Relaxed structures: P3121 Te(10-10) on R3m ZrCl2(0001)

3 cells of Te(10-10) on 8 of ZrCl2(0001), with [0001] along [10-10]; the film is strained by +1.2% and −1.4% in the plane and +0.7% along its normal. The learned potential PET-MAD placed the film on the substrate, for up to three pairs of terminations. DFT then relaxed up to 6 Å on each side of the interface, with the rest of the substrate held and the rest of the film rigid, and the same atoms of each slab alone.

The interface (Cl64Te54Zr32), relaxed in r2SCAN+rVV10:
150
Lattice="0 5.8697 0 -13.5555 0 0 0 0 61.44" pbc="T T F"
Cl -11.861 0.977 6.916
Cl -8.472 0.977 6.916
Cl -5.083 0.977 6.916
Cl -1.694 0.977 6.916
Cl -10.166 3.912 6.916
Cl -6.777 3.912 6.916
Cl -3.389 3.912 6.916
Cl 0 3.912 6.916
Zr -10.167 0 8.633
Zr -6.778 0 8.633
Zr -3.389 0 8.633
Zr -0.001 0 8.633
Zr -11.862 2.935 8.633
Zr -8.473 2.935 8.633
Zr -5.084 2.935 8.633
Zr -1.695 2.935 8.633
Cl -11.861 0.978 10.346
Cl -8.472 0.978 10.346
Cl -5.083 0.978 10.346
Cl -1.694 0.978 10.346
Cl -10.166 3.913 10.346
Cl -6.778 3.913 10.346
Cl -3.389 3.913 10.346
Cl 0 3.913 10.346
Cl -10.167 0 13.37
Cl -6.778 0 13.37
Cl -3.389 0 13.37
Cl 0 0 13.37
Cl -11.861 2.935 13.37
Cl -8.472 2.935 13.37
Cl -5.083 2.935 13.37
Cl -1.694 2.935 13.37
Zr -10.167 1.957 15.084
Zr -6.778 1.957 15.084
Zr -3.389 1.957 15.084
Zr 0 1.957 15.084
Zr -11.861 4.891 15.084
Zr -8.472 4.891 15.084
Zr -5.083 4.891 15.084
Zr -1.694 4.891 15.084
Cl -10.167 0 16.798
Cl -6.778 0 16.798
Cl -3.389 0 16.798
Cl 0 0 16.798
Cl -11.861 2.935 16.798
Cl -8.472 2.935 16.798
Cl -5.083 2.935 16.798
Cl -1.694 2.935 16.798
Cl -10.167 1.957 19.845
Cl -6.778 1.957 19.845
Cl -3.389 1.957 19.845
Cl 0 1.957 19.845
Cl -11.861 4.891 19.845
Cl -8.472 4.891 19.845
Cl -5.083 4.891 19.845
Cl -1.694 4.891 19.845
Zr -11.861 0.978 21.558
Zr -8.472 0.978 21.558
Zr -5.083 0.978 21.558
Zr -1.694 0.978 21.558
Zr -10.167 3.913 21.558
Zr -6.778 3.913 21.558
Zr -3.389 3.913 21.558
Zr 0 3.913 21.558
Cl -10.167 1.957 23.272
Cl -6.778 1.957 23.272
Cl -3.389 1.957 23.272
Cl 0 1.957 23.272
Cl -11.861 4.891 23.272
Cl -8.472 4.891 23.272
Cl -5.083 4.891 23.272
Cl -1.694 4.891 23.272
Cl -11.863 0.971 26.305
Cl -8.477 0.978 26.308
Cl -5.089 0.984 26.305
Cl -1.697 0.976 26.302
Cl -10.17 3.911 26.306
Cl -6.784 3.918 26.306
Cl -3.393 3.917 26.301
Cl -0.002 3.91 26.301
Zr -6.782 0.003 28.02
Zr -3.393 0.002 28.016
Zr -11.866 2.927 28.014
Zr -8.475 2.936 28.019
Zr -5.087 2.945 28.016
Zr -1.699 2.936 28.011
Zr -10.171 5.866 28.022
Zr -0.004 5.865 28.018
Cl -11.867 0.971 29.739
Cl -8.473 0.984 29.732
Cl -5.085 0.996 29.721
Cl -1.702 0.984 29.728
Cl -10.177 3.9 29.729
Cl -6.782 3.917 29.741
Cl -3.387 3.916 29.732
Cl -0.003 3.899 29.72
Te -5.152 5.549 32.967
Te -9.645 5.58 32.956
Te -0.628 5.585 32.973
Te -12.463 1.712 33.889
Te -7.939 1.708 33.894
Te -3.435 1.686 33.876
Te -9.731 3.646 34.969
Te -5.212 3.623 34.986
Te -0.698 3.641 34.977
Te -12.007 5.624 36.816
Te -7.486 5.624 36.815
Te -2.971 5.623 36.815
Te -10.229 1.711 37.836
Te -5.71 1.711 37.836
Te -1.192 1.711 37.836
Te -12 3.672 38.874
Te -7.482 3.672 38.874
Te -2.963 3.672 38.874
Te -9.755 5.624 40.696
Te -5.237 5.624 40.696
Te -0.718 5.624 40.696
Te -12.488 1.711 41.731
Te -7.969 1.711 41.731
Te -3.451 1.711 41.731
Te -9.741 3.672 42.769
Te -5.223 3.672 42.769
Te -0.704 3.672 42.769
Te -12.014 5.624 44.591
Te -7.496 5.624 44.591
Te -2.977 5.624 44.591
Te -10.229 1.711 45.626
Te -5.71 1.711 45.626
Te -1.192 1.711 45.626
Te -12 3.672 46.664
Te -7.482 3.672 46.664
Te -2.963 3.672 46.664
Te -9.755 5.624 48.485
Te -5.237 5.624 48.485
Te -0.718 5.624 48.485
Te -12.488 1.711 49.521
Te -7.969 1.711 49.521
Te -3.451 1.711 49.521
Te -9.74 3.68 50.545
Te -5.222 3.68 50.545
Te -0.703 3.68 50.545
Te -12.004 5.7 52.443
Te -7.486 5.7 52.443
Te -2.967 5.7 52.443
Te -10.238 1.776 53.56
Te -5.719 1.776 53.56
Te -1.2 1.776 53.56
Te -11.931 3.766 54.486
Te -7.412 3.766 54.486
Te -2.894 3.766 54.486

The strained slab of P3121 Te(10-10) alone (Te54), relaxed in r2SCAN+rVV10:
54
Lattice="0 5.8697 0 -13.5555 0 0 0 0 35.84" pbc="T T F"
Te -9.662 5.564 7.156
Te -5.144 5.564 7.156
Te -0.625 5.564 7.157
Te -12.471 1.684 8.108
Te -7.953 1.683 8.108
Te -3.435 1.683 8.107
Te -9.729 3.633 9.178
Te -5.21 3.633 9.177
Te -0.692 3.633 9.178
Te -11.999 5.638 11.053
Te -7.48 5.638 11.053
Te -2.961 5.638 11.053
Te -10.227 1.732 12.078
Te -5.709 1.732 12.078
Te -1.19 1.732 12.078
Te -11.999 3.694 13.116
Te -7.481 3.694 13.116
Te -2.962 3.694 13.116
Te -9.754 5.646 14.938
Te -5.235 5.646 14.938
Te -0.717 5.646 14.938
Te -12.487 1.732 15.973
Te -7.968 1.732 15.973
Te -3.45 1.732 15.973
Te -9.74 3.694 17.011
Te -5.221 3.694 17.011
Te -0.703 3.694 17.011
Te -12.013 5.646 18.833
Te -7.495 5.646 18.833
Te -2.976 5.646 18.833
Te -10.227 1.732 19.868
Te -5.709 1.732 19.868
Te -1.19 1.732 19.868
Te -11.999 3.694 20.906
Te -7.481 3.694 20.906
Te -2.962 3.694 20.906
Te -9.754 5.646 22.728
Te -5.235 5.646 22.728
Te -0.717 5.646 22.728
Te -12.487 1.732 23.763
Te -7.968 1.732 23.763
Te -3.45 1.732 23.763
Te -9.739 3.701 24.787
Te -5.221 3.701 24.787
Te -0.702 3.701 24.787
Te -12.003 5.722 26.685
Te -7.484 5.722 26.685
Te -2.966 5.722 26.685
Te -10.236 1.797 27.802
Te -5.718 1.797 27.802
Te -1.199 1.797 27.802
Te -11.93 3.787 28.728
Te -7.411 3.787 28.728
Te -2.893 3.787 28.728
